Relaxed surfaces of AlTi4N2Sn2 (P-6m2)

Miller indices refer to the conventional cell with roughly a = 3.1 Å, c = 16.7 Å. A slab's termination, or an adsorbate's site, needn't be the most stable one. Unless it was free, the lattice is the bulk crystal's, which may come from another functional.

A (0001) slab (1 Al, 2 N, 2 Sn and 4 Ti atoms), relaxed in r2SCAN:
9
Lattice="3.0667 0 0 -1.5334 2.6559 0 0 0 28.3022" pbc="T T F"
Sn 1.533 0.885 7.202
Ti 0 0 9.701
N 0 1.771 10.796
Ti 1.533 0.885 11.942
Al 0 0 14.151
Ti 1.533 0.885 16.36
N 0 1.771 17.506
Ti 0 0 18.602
Sn 1.533 0.885 21.101
